Relaxed surfaces of SrPdIn (Pnma)

Miller indices refer to the conventional cell with roughly a = 7.6 Å, b = 4.6 Å, c = 8.6 Å. A slab's termination, or an adsorbate's site, needn't be the most stable one. Unless it was free, the lattice is the bulk crystal's, which may come from another functional.

A (101) slab (8 In, 8 Pd and 8 Sr atoms), relaxed in r2SCAN:
24
Lattice="4.5381 0 0 0 11.5179 0 0 0 25.1726" pbc="T T F"
Sr 3.404 10.895 7.66
Sr 1.135 5.411 7.95
Pd 1.135 8.592 8.065
In 3.404 2.816 8.545
Pd 1.135 1.285 9.14
In 3.404 7.75 9.214
Pd 3.404 5.106 10.17
In 1.135 10.193 10.219
In 1.135 3.537 10.914
Sr 3.404 1.012 11.41
Sr 1.135 7.055 11.721
Pd 3.404 9.284 11.66
Pd 1.135 2.234 13.512
Sr 3.404 4.463 13.451
Sr 1.135 10.506 13.763
In 3.404 7.981 14.259
In 3.404 1.325 14.954
Pd 1.135 6.412 15.003
In 1.135 3.768 15.958
Pd 3.404 10.233 16.033
In 1.135 8.702 16.628
Pd 3.404 2.926 17.108
Sr 3.404 6.107 17.223
Sr 1.135 0.623 17.513

A (210) slab (16 In, 16 Pd and 16 Sr atoms), relaxed in r2SCAN:
48
Lattice="8.6103 0 0 0 11.8702 0 0 0 25.966" pbc="T T F"
Sr 1.554 5.583 7.965
Sr 2.751 11.519 7.965
Pd 3.142 3 8.117
Pd 1.163 8.935 8.117
In 0.529 2.276 8.523
In 3.776 8.211 8.523
In 4.93 5.05 8.706
In 7.985 10.985 8.706
Sr 5.86 1.781 9.075
Sr 7.056 7.716 9.075
Pd 7.577 4.419 9.468
Pd 5.338 10.354 9.468
Pd 1.081 0.468 10.603
Pd 3.224 6.403 10.603
Sr 2.774 3.176 11.036
Sr 1.531 9.111 11.036
In 0.537 5.766 11.355
In 3.768 11.701 11.355
In 8.048 2.611 11.617
In 4.867 8.547 11.617
Sr 5.875 5.239 12.104
Sr 7.041 11.175 12.104
Pd 5.333 1.954 12.4
Pd 7.582 7.889 12.4
Pd 1.028 3.981 13.566
Pd 3.277 9.916 13.566
Sr 1.569 0.696 13.862
Sr 2.736 6.631 13.862
In 3.743 3.324 14.349
In 0.562 9.259 14.349
In 4.842 0.169 14.611
In 8.074 6.104 14.611
Sr 7.079 2.759 14.93
Sr 5.837 8.694 14.93
Pd 5.386 5.467 15.363
Pd 7.529 11.402 15.363
Pd 3.272 1.516 16.498
Pd 1.033 7.451 16.498
Sr 1.555 4.154 16.891
Sr 2.75 10.089 16.891
In 0.625 0.885 17.26
In 3.68 6.82 17.26
In 4.834 3.659 17.443
In 8.081 9.594 17.443
Pd 7.447 2.935 17.849
Pd 5.469 8.87 17.849
Sr 5.859 0.352 18.001
Sr 7.056 6.287 18.001

A (112) slab (16 In, 16 Pd and 16 Sr atoms), relaxed in r2SCAN:
48
Lattice="8.8949 0 0 -4.2644 11.622 0 0 0 25.6289" pbc="T T F"
In 1 7.865 7.837
Sr 4.904 4.795 7.986
Pd 2.618 2.773 8.181
Pd -0.73 5.801 8.18
Sr 3.235 10.395 8.197
In 2.048 0.105 8.383
In 4.946 1.336 8.559
Sr -0.536 2.661 8.638
Sr -2.329 8.296 8.81
Pd 0.117 10.275 9.06
In 1.738 5.145 9.208
Pd 3.376 7.435 9.235
Pd 0.274 0.158 10.628
Pd 5.869 3.079 10.737
In -1.456 5.391 10.685
Sr 2.681 2.239 11.046
Sr 0.963 7.886 11.205
In 4.279 9.101 11.278
In -1.545 10.433 11.391
Sr 6.002 -0.001 11.551
Sr 4.204 5.653 11.816
Pd 1.002 4.838 11.991
Pd -2.278 7.75 12.025
In -0.616 2.505 12.111
In 5.247 2.738 13.518
Pd 3.629 0.406 13.638
Pd 2.644 9.115 13.604
Sr -3.838 11.212 13.813
Sr -1.372 5.244 14.078
In 1.911 6.432 14.238
In 4.982 7.764 14.35
Sr -0.597 8.98 14.424
Sr 1.949 3.004 14.583
Pd 7.656 2.164 14.892
In 1.822 11.475 14.944
Pd 4.357 5.085 15
In 2.893 0.098 16.421
Pd -3.01 9.43 16.394
Pd 0.249 6.59 16.569
Sr 2.695 8.569 16.819
Sr 5.167 2.582 16.991
In -0.315 3.907 17.07
In 2.582 5.138 17.245
Pd 2.012 2.47 17.448
Sr 6.026 6.47 17.432
Pd 1.096 11.064 17.448
Sr 8.622 0.448 17.643
In -0.634 9 17.792

A (100) slab (8 In, 8 Pd and 8 Sr atoms), relaxed in r2SCAN:
24
Lattice="4.5381 0 0 0 8.6103 0 0 0 30.1897" pbc="T T F"
Sr 1.135 7.069 7.815
In 1.135 3.645 8.665
Pd 3.404 5.355 9.144
Pd 1.135 0.995 9.635
In 3.404 8.033 10.148
Sr 3.404 2.678 11.029
Sr 1.135 5.807 11.538
In 1.135 0.516 12.385
Pd 3.404 7.531 12.959
Pd 1.135 3.226 13.378
In 3.404 4.843 14.026
Sr 3.404 1.541 14.843
Sr 1.135 7.07 15.347
In 1.135 3.768 16.164
Pd 3.404 5.384 16.812
Pd 1.135 1.079 17.231
In 3.404 8.094 17.804
Sr 3.404 2.803 18.652
Sr 1.135 5.933 19.161
In 1.135 0.577 20.041
Pd 3.404 7.615 20.555
Pd 1.135 3.255 21.045
In 3.404 4.966 21.524
Sr 3.404 1.542 22.375
